Relaxed structures from a DFT study of Sb on Ge's site next to a vacancy of Ge in Ge (Fd-3m)

They can include metastable forms and reference structures, such as a clean host or a free molecule. Learned potentials proposed many of the starting structures, and made any amorphous part.

A periodic cell (Ge214Sb, charge -1, net moment 2 μB), relaxed in HSE06:
215
Lattice="-16.9712 0.0001 0 -0.0001 16.9732 0 0 0 -16.9735" pbc="T T T"
Ge -16.266 0.715 -16.268
Ge -10.605 0.709 -16.264
Ge -4.947 0.707 -16.26
Ge -13.437 3.541 -16.265
Ge -7.776 3.539 -16.261
Ge -16.272 6.366 -16.261
Ge -10.607 6.368 -16.26
Ge -4.944 6.371 -16.25
Ge -13.431 9.195 -16.27
Ge -2.119 9.196 -16.25
Ge -16.261 12.026 -16.278
Ge -10.6 12.02 -16.268
Ge -4.949 12.015 -16.261
Ge -7.774 14.85 -16.265
Ge -13.434 14.854 -16.268
Ge -2.12 14.856 -16.27
Ge -2.124 3.556 -16.245
Ge -7.758 9.191 -16.245
Ge -12.018 2.128 -14.851
Ge -14.838 10.624 -14.863
Ge -12.012 13.441 -14.856
Ge -0.692 13.449 -14.863
Ge -14.846 16.276 -14.856
Ge -9.187 16.269 -14.851
Ge -6.357 2.128 -14.845
Ge -0.709 2.128 -14.847
Ge -14.854 4.953 -14.847
Ge -9.187 4.958 -14.845
Ge -3.524 4.989 -14.812
Ge -12.025 7.782 -14.845
Ge -6.326 7.791 -14.812
Ge -0.716 7.768 -14.832
Ge -9.187 10.607 -14.847
Ge -3.547 10.599 -14.832
Ge -6.362 13.433 -14.848
Ge -3.534 16.262 -14.845
Ge -16.239 9.193 -13.463
Ge -2.122 12.048 -13.463
Ge -13.434 0.715 -13.435
Ge -7.774 0.711 -13.433
Ge -2.123 0.71 -13.433
Ge -16.272 3.545 -13.43
Ge -10.603 3.541 -13.433
Ge -4.945 3.549 -13.429
Ge -13.441 6.366 -13.429
Ge -7.766 6.37 -13.429
Ge -10.604 9.192 -13.433
Ge -13.424 12.026 -13.441
Ge -7.769 12.015 -13.43
Ge -4.949 14.846 -13.429
Ge -16.261 14.864 -13.441
Ge -10.6 14.853 -13.435
Ge -2.156 6.44 -13.348
Ge -4.874 9.159 -13.348
Ge -14.854 2.128 -12.021
Ge -9.186 2.129 -12.019
Ge -3.532 2.129 -12.015
Ge -12.023 4.952 -12.02
Ge -6.345 4.969 -12.009
Ge -0.71 4.975 -12.02
Ge -14.87 7.768 -12.014
Ge -9.185 7.783 -12.015
Ge -12.022 10.605 -12.019
Ge -6.34 10.606 -12.02
Ge -14.838 13.449 -12.038
Ge -9.187 13.433 -12.021
Ge -3.547 13.417 -12.014
Ge -12.015 16.272 -12.023
Ge -6.363 16.264 -12.02
Ge -0.711 16.265 -12.019
Ge -3.351 7.964 -11.752
Sb -0.944 10.372 -11.786
Ge -16.269 0.711 -10.607
Ge -10.602 0.712 -10.606
Ge -4.947 0.707 -10.607
Ge -7.769 3.545 -10.605
Ge -13.456 3.556 -10.605
Ge -2.127 3.557 -10.603
Ge -16.354 6.441 -10.573
Ge -10.608 6.368 -10.607
Ge -4.91 6.405 -10.622
Ge -13.451 9.196 -10.611
Ge -7.758 9.189 -10.603
Ge -4.874 11.933 -10.573
Ge -16.239 12.048 -10.608
Ge -10.604 12.018 -10.607
Ge -7.759 14.831 -10.605
Ge -2.119 14.836 -10.611
Ge -13.431 14.856 -10.609
Ge -0.979 7.964 -9.379
Ge -3.351 10.337 -9.378
Ge -12.033 2.129 -9.197
Ge -6.365 2.119 -9.191
Ge -0.715 2.129 -9.197
Ge -14.89 4.989 -9.205
Ge -9.195 4.95 -9.191
Ge -3.55 4.963 -9.18
Ge -12.03 7.783 -9.197
Ge -6.352 7.766 -9.18
Ge -14.87 10.599 -9.183
Ge -9.185 10.601 -9.197
Ge -12.025 13.431 -9.196
Ge -6.326 13.397 -9.205
Ge -0.716 13.417 -9.183
Ge -14.857 16.262 -9.196
Ge -9.186 16.255 -9.197
Ge -3.532 16.258 -9.197
Ge -16.354 9.159 -7.855
Ge -2.157 11.933 -7.855
Ge -13.441 0.707 -7.783
Ge -7.779 0.701 -7.78
Ge -2.123 0.707 -7.783
Ge -16.273 3.549 -7.785
Ge -10.614 3.536 -7.78
Ge -4.952 3.533 -7.777
Ge -13.451 6.371 -7.785
Ge -7.782 6.363 -7.777
Ge -2.108 6.405 -7.819
Ge -10.608 9.192 -7.783
Ge -4.91 9.207 -7.819
Ge -13.441 12.015 -7.78
Ge -7.766 12.014 -7.785
Ge -16.272 14.846 -7.78
Ge -10.607 14.846 -7.783
Ge -4.944 14.836 -7.785
Ge -14.856 2.128 -6.372
Ge -9.195 2.12 -6.367
Ge -3.538 2.119 -6.364
Ge -6.367 4.948 -6.362
Ge -12.03 4.955 -6.37
Ge -0.721 4.969 -6.384
Ge -14.89 7.791 -6.404
Ge -9.195 7.777 -6.365
Ge -3.55 7.765 -6.377
Ge -12.023 10.605 -6.367
Ge -6.345 10.594 -6.384
Ge -0.71 10.606 -6.389
Ge -14.854 13.433 -6.368
Ge -9.187 13.431 -6.372
Ge -3.524 13.397 -6.403
Ge -12.022 16.265 -6.37
Ge -6.36 16.257 -6.37
Ge -0.711 16.264 -6.367
Ge -16.268 0.711 -4.955
Ge -10.609 0.706 -4.952
Ge -4.949 0.701 -4.95
Ge -13.441 3.539 -4.953
Ge -2.125 3.545 -4.96
Ge -16.273 6.37 -4.963
Ge -10.614 6.366 -4.951
Ge -13.457 9.191 -4.971
Ge -7.769 9.19 -4.96
Ge -2.127 9.188 -4.971
Ge -16.272 12.015 -4.96
Ge -10.603 12.018 -4.955
Ge -4.945 12.014 -4.963
Ge -13.437 14.85 -4.955
Ge -7.776 14.846 -4.953
Ge -2.125 14.831 -4.971
Ge -7.78 3.534 -4.949
Ge -4.952 6.363 -4.947
Ge -12.023 2.124 -3.538
Ge -6.363 2.12 -3.534
Ge -0.711 2.129 -3.543
Ge -3.538 4.95 -3.534
Ge -14.856 4.958 -3.542
Ge -9.195 4.952 -3.534
Ge -12.033 7.782 -3.543
Ge -6.365 7.777 -3.534
Ge -0.715 7.783 -3.544
Ge -14.854 10.607 -3.542
Ge -9.186 10.604 -3.543
Ge -3.532 10.601 -3.544
Ge -12.018 13.436 -3.542
Ge -6.357 13.431 -3.542
Ge -0.709 13.433 -3.542
Ge -14.851 16.269 -3.542
Ge -9.19 16.264 -3.538
Ge -3.533 16.255 -3.543
Ge -13.437 0.709 -2.124
Ge -7.777 0.706 -2.12
Ge -2.123 0.712 -2.126
Ge -16.268 3.541 -2.125
Ge -10.609 3.538 -2.12
Ge -4.949 3.536 -2.115
Ge -13.441 6.368 -2.121
Ge -7.779 6.366 -2.115
Ge -2.123 6.368 -2.121
Ge -16.269 9.193 -2.125
Ge -10.602 9.192 -2.126
Ge -4.947 9.192 -2.121
Ge -13.434 12.02 -2.129
Ge -7.774 12.018 -2.125
Ge -2.123 12.018 -2.125
Ge -10.605 14.85 -2.124
Ge -4.947 14.846 -2.121
Ge -16.267 14.854 -2.129
Ge -14.851 2.128 -0.71
Ge -9.19 2.124 -0.705
Ge -3.533 2.129 -0.696
Ge -12.022 4.956 -0.706
Ge -6.36 4.955 -0.699
Ge -0.71 4.952 -0.705
Ge -14.856 7.782 -0.703
Ge -9.186 7.782 -0.696
Ge -3.532 7.783 -0.699
Ge -12.015 10.609 -0.713
Ge -6.363 10.605 -0.705
Ge -0.711 10.604 -0.706
Ge -14.846 13.441 -0.717
Ge -9.187 13.436 -0.71
Ge -3.534 13.431 -0.703
Ge -12.019 16.268 -0.71
Ge -6.359 16.265 -0.706
Ge -0.707 16.272 -0.713

A periodic cell (Ge214Sb, net moment 1 μB), relaxed in HSE06:
215
Lattice="-16.9712 0.0001 0 -0.0001 16.9732 0 0 0 -16.9735" pbc="T T T"
Ge -16.265 0.722 -16.26
Ge -10.605 0.709 -16.265
Ge -4.947 0.698 -16.254
Ge -13.438 3.542 -16.264
Ge -7.78 3.535 -16.259
Ge -2.122 3.543 -16.259
Ge -16.264 6.36 -16.274
Ge -10.617 6.368 -16.254
Ge -4.952 6.364 -16.27
Ge -13.426 9.195 -16.275
Ge -7.772 9.194 -16.259
Ge -2.12 9.196 -16.268
Ge -16.254 12.033 -16.292
Ge -10.592 12.022 -16.26
Ge -4.955 12.023 -16.274
Ge -7.773 14.849 -16.264
Ge -13.429 14.858 -16.265
Ge -2.12 14.861 -16.275
Ge -12.02 2.128 -14.851
Ge -0.708 7.771 -14.859
Ge -14.832 10.635 -14.879
Ge -3.545 10.608 -14.859
Ge -12.009 13.443 -14.852
Ge -0.681 13.456 -14.879
Ge -14.844 16.279 -14.852
Ge -9.187 16.268 -14.851
Ge -6.361 2.121 -14.845
Ge -0.711 2.134 -14.839
Ge -14.856 4.956 -14.847
Ge -9.193 4.954 -14.845
Ge -3.541 4.967 -14.844
Ge -12.032 7.785 -14.837
Ge -6.348 7.775 -14.844
Ge -9.181 10.605 -14.839
Ge -6.359 13.432 -14.847
Ge -3.53 16.255 -14.837
Ge -16.232 9.197 -13.492
Ge -2.118 12.055 -13.492
Ge -13.433 0.719 -13.432
Ge -7.775 0.705 -13.43
Ge -2.122 0.71 -13.429
Ge -10.61 3.54 -13.43
Ge -4.946 3.543 -13.432
Ge -16.272 3.556 -13.422
Ge -13.452 6.369 -13.422
Ge -7.772 6.37 -13.432
Ge -2.142 6.406 -13.41
Ge -10.605 9.194 -13.429
Ge -4.909 9.173 -13.41
Ge -13.423 12.027 -13.442
Ge -7.759 12.015 -13.422
Ge -4.946 14.835 -13.422
Ge -16.26 14.864 -13.442
Ge -10.596 14.854 -13.432
Ge -14.857 2.134 -12.018
Ge -9.188 2.126 -12.02
Ge -3.534 2.127 -12.015
Ge -12.03 4.957 -12.016
Ge -6.348 4.967 -12.019
Ge -0.725 4.986 -12.015
Ge -14.884 7.79 -12.013
Ge -9.187 7.781 -12.015
Ge -12.023 10.608 -12.018
Ge -6.329 10.591 -12.015
Ge -14.846 13.441 -12.04
Ge -9.181 13.43 -12.018
Ge -3.526 13.403 -12.013
Ge -12.018 16.27 -12.023
Ge -6.358 16.258 -12.016
Ge -0.708 16.265 -12.018
Ge -3.425 7.89 -11.901
Sb -0.952 10.364 -11.833
Ge -16.268 0.712 -10.606
Ge -10.604 0.71 -10.606
Ge -4.947 0.705 -10.605
Ge -7.77 3.544 -10.606
Ge -13.483 3.584 -10.603
Ge -2.131 3.556 -10.603
Ge -10.609 6.369 -10.606
Ge -4.917 6.399 -10.613
Ge -16.429 6.522 -10.581
Ge -13.453 9.202 -10.608
Ge -7.759 9.185 -10.603
Ge -4.793 11.857 -10.581
Ge -16.253 12.034 -10.612
Ge -10.603 12.019 -10.606
Ge -7.731 14.804 -10.603
Ge -2.114 14.835 -10.608
Ge -13.436 14.851 -10.611
Ge -1.044 8.055 -9.265
Ge -3.26 10.271 -9.265
Ge -12.043 2.141 -9.199
Ge -6.365 2.12 -9.193
Ge -0.716 2.131 -9.199
Ge -14.937 5.038 -9.207
Ge -9.195 4.95 -9.193
Ge -3.546 4.963 -9.178
Ge -12.031 7.787 -9.199
Ge -6.352 7.769 -9.177
Ge -14.869 10.607 -9.182
Ge -9.184 10.6 -9.199
Ge -12.024 13.433 -9.197
Ge -6.277 13.35 -9.207
Ge -0.709 13.418 -9.182
Ge -9.173 16.244 -9.199
Ge -14.854 16.264 -9.197
Ge -3.529 16.257 -9.199
Ge -13.44 0.711 -7.785
Ge -7.777 0.7 -7.784
Ge -2.122 0.707 -7.785
Ge -10.615 3.538 -7.784
Ge -4.956 3.535 -7.777
Ge -16.28 3.558 -7.79
Ge -13.459 6.38 -7.79
Ge -7.78 6.359 -7.777
Ge -2.139 6.407 -7.785
Ge -16.341 9.196 -7.814
Ge -10.607 9.193 -7.785
Ge -4.909 9.177 -7.785
Ge -2.12 11.946 -7.814
Ge -13.44 12.022 -7.779
Ge -7.756 12.007 -7.79
Ge -16.265 14.848 -7.779
Ge -10.604 14.847 -7.785
Ge -4.935 14.829 -7.79
Ge -14.856 2.135 -6.378
Ge -9.197 2.117 -6.369
Ge -3.538 2.12 -6.369
Ge -6.37 4.945 -6.358
Ge -12.035 4.956 -6.376
Ge -0.717 4.972 -6.376
Ge -14.887 7.789 -6.391
Ge -9.195 7.777 -6.369
Ge -12.022 10.608 -6.371
Ge -6.343 10.599 -6.375
Ge -14.848 13.439 -6.362
Ge -9.18 13.432 -6.378
Ge -3.527 13.401 -6.39
Ge -12.018 16.269 -6.372
Ge -6.359 16.253 -6.376
Ge -0.708 16.266 -6.371
Ge -3.567 7.749 -6.325
Ge -0.689 10.627 -6.336
Ge -16.267 0.716 -4.962
Ge -10.608 0.707 -4.951
Ge -4.948 0.698 -4.958
Ge -13.441 3.541 -4.957
Ge -7.785 3.53 -4.95
Ge -2.131 3.547 -4.961
Ge -16.273 6.373 -4.955
Ge -10.616 6.367 -4.958
Ge -13.455 9.2 -4.969
Ge -7.768 9.185 -4.961
Ge -2.125 9.19 -4.955
Ge -10.599 12.02 -4.962
Ge -4.943 12.014 -4.955
Ge -7.774 14.846 -4.957
Ge -2.116 14.833 -4.969
Ge -13.431 14.856 -4.955
Ge -4.97 6.345 -4.915
Ge -16.251 12.036 -4.927
Ge -12.024 2.125 -3.539
Ge -6.365 2.113 -3.54
Ge -0.71 2.13 -3.549
Ge -9.201 4.95 -3.54
Ge -3.541 4.938 -3.521
Ge -14.853 4.956 -3.541
Ge -12.033 7.782 -3.549
Ge -6.377 7.775 -3.521
Ge -0.713 7.783 -3.534
Ge -14.841 10.611 -3.528
Ge -9.184 10.605 -3.549
Ge -3.533 10.603 -3.534
Ge -12.011 13.439 -3.545
Ge -6.36 13.434 -3.541
Ge -0.704 13.446 -3.528
Ge -14.848 16.276 -3.545
Ge -9.189 16.264 -3.539
Ge -3.533 16.255 -3.549
Ge -13.437 0.712 -2.123
Ge -7.777 0.704 -2.12
Ge -2.122 0.71 -2.133
Ge -16.267 3.538 -2.129
Ge -10.611 3.538 -2.12
Ge -4.954 3.522 -2.112
Ge -13.438 6.369 -2.125
Ge -7.793 6.362 -2.112
Ge -2.123 6.363 -2.121
Ge -16.263 9.194 -2.123
Ge -10.604 9.194 -2.133
Ge -4.952 9.192 -2.121
Ge -13.419 12.027 -2.123
Ge -7.777 12.02 -2.129
Ge -2.121 12.024 -2.123
Ge -4.946 14.85 -2.125
Ge -16.261 14.868 -2.123
Ge -10.602 14.851 -2.123
Ge -14.852 2.129 -0.708
Ge -9.192 2.122 -0.707
Ge -3.536 2.114 -0.698
Ge -6.37 4.945 -0.707
Ge -0.709 4.947 -0.71
Ge -12.024 4.956 -0.705
Ge -14.85 7.782 -0.708
Ge -9.201 7.779 -0.698
Ge -3.535 7.78 -0.707
Ge -12.005 10.611 -0.71
Ge -6.368 10.606 -0.71
Ge -0.707 10.609 -0.712
Ge -9.186 13.436 -0.708
Ge -3.534 13.437 -0.708
Ge -14.837 13.451 -0.721
Ge -12.018 16.27 -0.71
Ge -6.36 16.263 -0.705
Ge -0.705 16.282 -0.71

A periodic cell (Ge214Sb, charge -1, net moment 2 μB), relaxed in HSE06:
215
Lattice="-16.9712 0.0001 0 -0.0001 16.9732 0 0 0 -16.9735" pbc="T T T"
Ge -16.266 0.702 -16.262
Ge -10.604 0.701 -16.265
Ge -4.943 0.701 -16.26
Ge -13.432 3.527 -16.27
Ge -7.773 3.534 -16.265
Ge -2.12 3.54 -16.26
Ge -16.249 6.354 -16.278
Ge -10.598 6.362 -16.27
Ge -4.948 6.369 -16.262
Ge -13.424 9.179 -16.278
Ge -7.773 9.196 -16.262
Ge -10.611 12.021 -16.259
Ge -13.44 14.85 -16.262
Ge -7.773 14.845 -16.26
Ge -2.133 9.203 -16.246
Ge -16.274 12.034 -16.246
Ge -4.912 12.012 -16.226
Ge -2.11 14.813 -16.226
Ge -14.847 4.939 -14.855
Ge -12.01 7.776 -14.855
Ge -0.708 7.754 -14.878
Ge -14.825 10.61 -14.877
Ge -12.02 2.115 -14.849
Ge -6.36 2.118 -14.847
Ge -0.709 2.119 -14.847
Ge -9.185 4.949 -14.849
Ge -3.535 4.956 -14.844
Ge -6.355 7.788 -14.844
Ge -9.19 10.61 -14.847
Ge -3.46 10.644 -14.762
Ge -12.027 13.437 -14.844
Ge -6.352 13.432 -14.843
Ge -0.742 13.362 -14.762
Ge -14.858 16.257 -14.844
Ge -9.189 16.262 -14.847
Ge -3.531 16.254 -14.843
Ge -13.424 6.354 -13.453
Ge -13.44 0.701 -13.436
Ge -7.772 0.7 -13.433
Ge -2.118 0.7 -13.43
Ge -16.268 3.537 -13.434
Ge -10.601 3.53 -13.438
Ge -4.949 3.538 -13.434
Ge -7.773 6.37 -13.436
Ge -2.133 6.385 -13.429
Ge -10.608 9.198 -13.433
Ge -4.926 9.197 -13.435
Ge -13.456 12.034 -13.428
Ge -7.771 12.02 -13.43
Ge -16.267 14.828 -13.435
Ge -4.931 14.833 -13.424
Ge -10.609 14.85 -13.434
Sb -16.501 9.43 -13.201
Ge -1.937 11.839 -13.166
Ge -14.855 2.119 -12.021
Ge -9.189 2.117 -12.021
Ge -3.533 2.122 -12.021
Ge -12.017 4.947 -12.024
Ge -6.344 4.972 -12.02
Ge -0.705 4.966 -12.025
Ge -14.824 7.754 -12.022
Ge -9.19 7.784 -12.021
Ge -3.46 7.869 -11.988
Ge -12.037 10.607 -12.025
Ge -6.344 10.614 -12.018
Ge -14.94 13.362 -11.988
Ge -9.194 13.434 -12.021
Ge -3.496 13.398 -12.036
Ge -12.043 16.246 -12.02
Ge -0.713 16.246 -12.018
Ge -6.355 16.257 -12.019
Ge -1.938 9.464 -10.792
Ge -16.537 11.839 -10.794
Ge -16.272 0.7 -10.612
Ge -10.619 0.701 -10.611
Ge -4.951 0.71 -10.606
Ge -13.442 3.54 -10.61
Ge -7.772 3.548 -10.611
Ge -2.118 3.544 -10.612
Ge -16.273 6.385 -10.597
Ge -10.611 6.372 -10.61
Ge -4.912 6.405 -10.62
Ge -13.456 9.203 -10.597
Ge -7.771 9.202 -10.612
Ge -10.615 12.02 -10.612
Ge -4.938 12.037 -10.595
Ge -13.476 14.813 -10.62
Ge -2.136 14.84 -10.594
Ge -7.781 14.853 -10.606
Ge -0.742 7.869 -9.269
Ge -14.94 10.644 -9.27
Ge -12.027 2.122 -9.197
Ge -6.365 2.129 -9.195
Ge -0.709 2.122 -9.197
Ge -14.858 4.956 -9.195
Ge -9.193 4.957 -9.197
Ge -3.53 4.966 -9.2
Ge -12.027 7.788 -9.195
Ge -6.352 7.789 -9.199
Ge -9.194 10.61 -9.197
Ge -3.496 10.596 -9.233
Ge -12.037 13.432 -9.2
Ge -6.368 13.44 -9.192
Ge -0.694 13.398 -9.234
Ge -14.859 16.254 -9.199
Ge -9.2 16.267 -9.195
Ge -3.538 16.27 -9.192
Ge -13.442 0.702 -7.787
Ge -7.781 0.709 -7.781
Ge -2.124 0.71 -7.779
Ge -16.268 3.538 -7.781
Ge -10.608 3.538 -7.784
Ge -4.946 3.545 -7.784
Ge -13.44 6.37 -7.782
Ge -7.773 6.372 -7.787
Ge -2.11 6.405 -7.818
Ge -16.267 9.197 -7.804
Ge -10.609 9.198 -7.781
Ge -4.931 9.208 -7.798
Ge -13.476 12.012 -7.818
Ge -7.781 12.026 -7.779
Ge -2.135 12.037 -7.792
Ge -16.278 14.833 -7.798
Ge -10.616 14.847 -7.784
Ge -4.953 14.855 -7.777
Ge -14.854 2.118 -6.369
Ge -9.195 2.124 -6.367
Ge -3.535 2.129 -6.365
Ge -12.023 4.953 -6.37
Ge -6.362 4.956 -6.368
Ge -0.71 4.972 -6.385
Ge -14.858 7.788 -6.374
Ge -9.189 7.784 -6.37
Ge -3.531 7.789 -6.378
Ge -12.043 10.612 -6.385
Ge -6.355 10.612 -6.374
Ge -0.713 10.614 -6.386
Ge -14.859 13.432 -6.378
Ge -9.2 13.437 -6.365
Ge -3.538 13.44 -6.361
Ge -12.027 16.263 -6.368
Ge -6.366 16.268 -6.363
Ge -0.711 16.257 -6.374
Ge -16.268 0.701 -4.958
Ge -10.609 0.705 -4.953
Ge -13.437 3.534 -4.957
Ge -7.776 3.538 -4.953
Ge -2.119 3.548 -4.957
Ge -16.266 6.37 -4.957
Ge -10.604 6.366 -4.957
Ge -4.943 6.372 -4.957
Ge -13.44 9.196 -4.957
Ge -7.772 9.198 -4.958
Ge -2.118 9.202 -4.958
Ge -16.272 12.02 -4.958
Ge -10.619 12.02 -4.957
Ge -13.442 14.845 -4.957
Ge -4.949 0.709 -4.949
Ge -4.951 12.026 -4.948
Ge -7.781 14.85 -4.949
Ge -2.124 14.853 -4.948
Ge -12.023 2.12 -3.538
Ge -6.363 2.124 -3.535
Ge -0.71 2.117 -3.541
Ge -14.852 4.949 -3.544
Ge -9.191 4.953 -3.538
Ge -3.533 4.957 -3.536
Ge -12.02 7.782 -3.544
Ge -6.36 7.784 -3.54
Ge -0.709 7.784 -3.539
Ge -14.855 10.61 -3.539
Ge -9.189 10.611 -3.541
Ge -3.533 10.61 -3.536
Ge -12.028 13.434 -3.536
Ge -6.365 13.437 -3.53
Ge -0.709 13.434 -3.536
Ge -14.855 16.262 -3.54
Ge -9.195 16.265 -3.535
Ge -3.535 16.267 -3.53
Ge -13.437 0.701 -2.125
Ge -7.776 0.705 -2.12
Ge -2.119 0.701 -2.11
Ge -16.264 3.53 -2.128
Ge -10.605 3.534 -2.124
Ge -4.945 3.537 -2.121
Ge -13.432 6.362 -2.131
Ge -7.773 6.366 -2.125
Ge -2.12 6.372 -2.118
Ge -16.268 9.198 -2.121
Ge -10.601 9.194 -2.128
Ge -4.949 9.197 -2.12
Ge -13.443 12.021 -2.118
Ge -7.772 12.02 -2.11
Ge -2.118 12.02 -2.114
Ge -10.608 14.847 -2.121
Ge -4.946 14.847 -2.113
Ge -16.268 14.85 -2.12
Ge -14.852 2.115 -0.709
Ge -9.191 2.12 -0.706
Ge -3.533 2.122 -0.701
Ge -12.02 4.949 -0.709
Ge -0.707 4.947 -0.712
Ge -6.36 4.952 -0.706
Ge -14.847 7.776 -0.719
Ge -9.186 7.782 -0.709
Ge -3.535 7.788 -0.702
Ge -12.018 10.608 -0.711
Ge -6.344 10.612 -0.686
Ge -0.705 10.607 -0.692
Ge -14.858 13.437 -0.702
Ge -9.193 13.434 -0.701
Ge -3.53 13.432 -0.692
Ge -0.711 16.246 -0.686
Ge -12.023 16.262 -0.706
Ge -6.362 16.263 -0.702
